Relaxed structures: SrLa2S2F4

In SrLa2S2F4, every S atom was replaced by Se or Te. Each began in the structure of SrLa2S2F4, and the atoms and the lattice relaxed within its symmetry.

SrLa2S2F4 (I4/mmm), relaxed in PBEsol (VASP):
{"group": "I4/mmm", "cell": {"a": 4.018, "c": 19.584}, "sites": [["F", "8g", 0, 0.5, 0.0734], ["La", "4e", 0, 0, 0.3444], ["S", "4e", 0, 0, 0.1973], ["Sr", "2a", 0, 0, 0]]}

SrLa2S2F4 (I4/mmm), relaxed in OFR2 (VASP):
{"group": "I4/mmm", "cell": {"a": 4.022, "c": 19.582}, "sites": [["F", "8g", 0, 0.5, 0.0732], ["La", "4e", 0, 0, 0.3446], ["S", "4e", 0, 0, 0.1969], ["Sr", "2a", 0, 0, 0]]}

SrLa2S2F4 (I4/mmm), relaxed in PBEsol+D3 (SIESTA):
{"group": "I4/mmm", "cell": {"a": 4.015, "c": 19.532}, "sites": [["F", "8g", 0, 0.5, 0.073], ["La", "4e", 0, 0, 0.3451], ["S", "4e", 0, 0, 0.197], ["Sr", "2a", 0, 0, 0]]}

SrLa2Se2F4 (I4/mmm), relaxed in PBEsol (VASP):
{"group": "I4/mmm", "cell": {"a": 4.086, "c": 20.045}, "sites": [["F", "8g", 0, 0.5, 0.0707], ["La", "4e", 0, 0, 0.3501], ["Se", "4e", 0, 0, 0.1976], ["Sr", "2a", 0, 0, 0]]}

SrLa2Se2F4 (I4/mmm), relaxed in OFR2 (VASP):
{"group": "I4/mmm", "cell": {"a": 4.092, "c": 20.001}, "sites": [["F", "8g", 0, 0.5, 0.0706], ["La", "4e", 0, 0, 0.35], ["Se", "4e", 0, 0, 0.197], ["Sr", "2a", 0, 0, 0]]}

SrLa2Se2F4 (I4/mmm), relaxed in PBEsol+D3 (SIESTA):
{"group": "I4/mmm", "cell": {"a": 4.085, "c": 19.992}, "sites": [["F", "8g", 0, 0.5, 0.0702], ["La", "4e", 0, 0, 0.3509], ["Se", "4e", 0, 0, 0.1973], ["Sr", "2a", 0, 0, 0]]}

SrLa2Te2F4 (I4/mmm), relaxed in PBEsol (VASP):
{"group": "I4/mmm", "cell": {"a": 4.188, "c": 21.004}, "sites": [["F", "8g", 0, 0.5, 0.0662], ["La", "4e", 0, 0, 0.36], ["Sr", "2a", 0, 0, 0], ["Te", "4e", 0, 0, 0.1994]]}

SrLa2Te2F4 (I4/mmm), relaxed in OFR2 (VASP):
{"group": "I4/mmm", "cell": {"a": 4.202, "c": 20.948}, "sites": [["F", "8g", 0, 0.5, 0.066], ["La", "4e", 0, 0, 0.3601], ["Sr", "2a", 0, 0, 0], ["Te", "4e", 0, 0, 0.1981]]}

SrLa2Te2F4 (I4/mmm), relaxed in PBEsol+D3 (SIESTA):
{"group": "I4/mmm", "cell": {"a": 4.192, "c": 20.887}, "sites": [["F", "8g", 0, 0.5, 0.0659], ["La", "4e", 0, 0, 0.3606], ["Sr", "2a", 0, 0, 0], ["Te", "4e", 0, 0, 0.1991]]}

SrLa2Se2F4 (I4/mmm), held on the lattice of SrLa2S2F4, relaxed in PBEsol (VASP):
{"group": "I4/mmm", "cell": {"a": 4.018, "c": 19.584}, "sites": [["F", "8g", 0, 0.5, 0.0705], ["La", "4e", 0, 0, 0.3501], ["Se", "4e", 0, 0, 0.1977], ["Sr", "2a", 0, 0, 0]]}

SrLa2Se2F4 (I4/mmm), held on the lattice of SrLa2S2F4, relaxed in r2SCAN (VASP):
{"group": "I4/mmm", "cell": {"a": 4.059, "c": 19.745}, "sites": [["F", "8g", 0, 0.5, 0.0701], ["La", "4e", 0, 0, 0.3503], ["Se", "4e", 0, 0, 0.1968], ["Sr", "2a", 0, 0, 0]]}

SrLa2Se2F4 (I4/mmm), held on the lattice of SrLa2S2F4, relaxed in OFR2 (VASP):
{"group": "I4/mmm", "cell": {"a": 4.023, "c": 19.581}, "sites": [["F", "8g", 0, 0.5, 0.0704], ["La", "4e", 0, 0, 0.3501], ["Se", "4e", 0, 0, 0.1971], ["Sr", "2a", 0, 0, 0]]}

SrLa2Se2F4 (I4/mmm), held on the lattice of SrLa2S2F4, relaxed in PBEsol+D3 (SIESTA):
{"group": "I4/mmm", "cell": {"a": 4.015, "c": 19.531}, "sites": [["F", "8g", 0, 0.5, 0.07], ["La", "4e", 0, 0, 0.351], ["Se", "4e", 0, 0, 0.1974], ["Sr", "2a", 0, 0, 0]]}
